Relaxed surfaces of Ca2SnBr6 (R-3m)

Miller indices refer to the conventional cell with roughly a = 4.3 Å, c = 61.9 Å. A slab's termination, or an adsorbate's site, needn't be the most stable one. Unless it was free, the lattice is the bulk crystal's, which may come from another functional.

A (0001) slab (6 Br, 2 Ca and 1 Sn atoms), relaxed in r2SCAN+rVV10:
9
Lattice="4.2455 0 0 -2.1228 3.6767 0 0 0 30.7586" pbc="T T F"
Br 0 0 7.51
Ca 2.123 1.226 9.059
Br 0 2.451 10.607
Br 0 0 13.675
Sn 0 2.451 15.379
Br 2.123 1.226 17.084
Br 0 2.451 20.151
Ca 0 0 21.699
Br 2.123 1.226 23.249
